Relaxed structures: GaAs0.6875P0.3125/Zn0.75Mg0.25Se on Ge(110)

Each layer is strained to the substrate's lattice, and an alloy is one quasirandom cell.

A superlattice of the two layers (As22Ga32Mg8P10Se32Zn24), relaxed in r2SCAN:
128
Lattice="7.9903 0 0 0 11.3 0 0 0 32.0406" pbc="T T T"
As 1.996 4.276 0.938
As 6.001 4.261 0.96
As 2.003 9.961 1.002
P 5.996 9.955 1
Ga 4.006 5.654 1.074
Ga 7.986 5.658 1.071
Ga 4.038 11.286 1.069
Ga 7.956 11.283 1.061
Ga 2.003 2.891 2.945
As 4.008 1.476 2.979
As 7.983 1.477 2.989
Ga 5.992 2.901 2.974
As 4 7.184 2.988
As 7.989 7.192 2.962
Ga 1.998 8.614 3.018
Ga 5.995 8.627 2.972
As 1.999 4.317 4.937
As 5.994 4.326 4.947
Ga 7.988 5.735 4.922
P 5.993 9.965 4.946
Ga 3.997 11.292 4.928
Ga -0.001 0.02 4.98
Ga 4.001 5.758 4.988
P 2 9.966 4.964
As 4.003 1.462 6.878
P 7.981 1.453 6.884
Ga 1.95 2.832 6.885
Ga 6.04 2.845 6.883
P 4.003 7.178 6.888
As 7.987 7.181 6.879
Ga 2.045 8.547 6.863
Ga 5.95 8.577 6.886
Ga 4.043 0.032 8.846
Ga 7.943 0.055 8.803
As 1.998 4.313 8.839
As 5.993 4.316 8.844
Ga 0.001 5.737 8.845
Ga 3.995 5.763 8.8
As 1.998 9.973 8.849
P 5.992 9.965 8.833
As 4.004 1.454 10.821
As 7.98 1.454 10.819
Ga 2.002 2.872 10.817
Ga 5.987 2.89 10.834
As 4.003 7.175 10.814
As 7.982 7.178 10.814
Ga 5.996 8.626 10.808
Ga 1.993 8.589 10.864
Ga 3.995 0.004 12.788
Ga 7.988 0.03 12.83
As 1.996 4.32 12.793
As 5.992 4.323 12.81
Ga 7.987 5.735 12.776
Ga 3.997 5.756 12.817
P 1.997 9.975 12.796
P 5.991 9.973 12.779
Ga 2.035 8.481 14.63
Ga 5.953 8.475 14.62
P 7.989 1.438 14.745
Ga 1.954 2.78 14.688
Ga 6.03 2.774 14.69
P 3.991 7.142 14.725
As 3.991 1.428 14.758
As 0 7.13 14.753
Zn 7.985 0.04 16.61
Zn 3.991 5.716 16.58
Se 1.997 4.205 16.728
Se 5.983 4.209 16.722
Zn 7.984 5.658 16.657
Se 1.986 9.859 16.693
Se 5.995 9.855 16.7
Zn 3.99 11.289 16.674
Se 7.982 1.316 18.716
Se 3.994 1.366 18.684
Zn 1.982 2.739 18.717
Zn 6 2.739 18.7
Se 3.992 7.029 18.67
Se 7.986 7.003 18.702
Zn 1.977 8.419 18.676
Zn 6.006 8.42 18.703
Se 1.947 9.807 20.689
Se 1.998 4.046 20.784
Se 5.99 4.026 20.771
Mg 4.006 5.568 20.757
Mg 7.977 5.557 20.785
Se 6.038 9.752 20.778
Zn 7.971 11.243 20.754
Mg 4.005 11.261 20.781
Se 7.988 1.304 22.821
Mg 1.994 8.445 22.828
Se 3.994 1.363 22.895
Zn 1.98 2.744 22.859
Zn 6.008 2.739 22.854
Se 4.048 6.979 22.865
Se 7.95 6.967 22.883
Zn 6.011 8.424 22.855
Se 1.991 4.173 24.86
Se 6.001 4.155 24.861
Zn 4.01 5.581 24.867
Zn 7.979 5.579 24.874
Se 5.992 9.831 24.867
Se 1.999 9.888 24.9
Zn 4.01 11.261 24.881
Zn 7.973 11.255 24.869
Se 4 1.382 26.846
Zn 1.986 8.433 26.847
Se 7.983 1.326 26.896
Zn 6.008 2.748 26.859
Zn 1.981 2.754 26.863
Se 0.003 7.01 26.85
Se 3.995 7.027 26.852
Zn 6.007 8.428 26.879
Se 1.999 4.045 28.94
Se 5.993 4.025 28.929
Mg 4.012 5.564 28.94
Mg 7.976 5.557 28.938
Se 1.95 9.807 28.863
Zn 7.966 11.234 28.927
Mg 4.014 11.257 28.936
Se 6.04 9.742 28.965
Se 7.983 1.322 30.992
Se 4.08 7.019 31.046
Se 7.913 7.001 31.043
Mg 1.991 8.453 31
Se 4.007 1.374 31.063
Zn 1.984 2.799 31.062
Zn 6.012 2.815 31.064
Zn 6.012 8.57 31.16
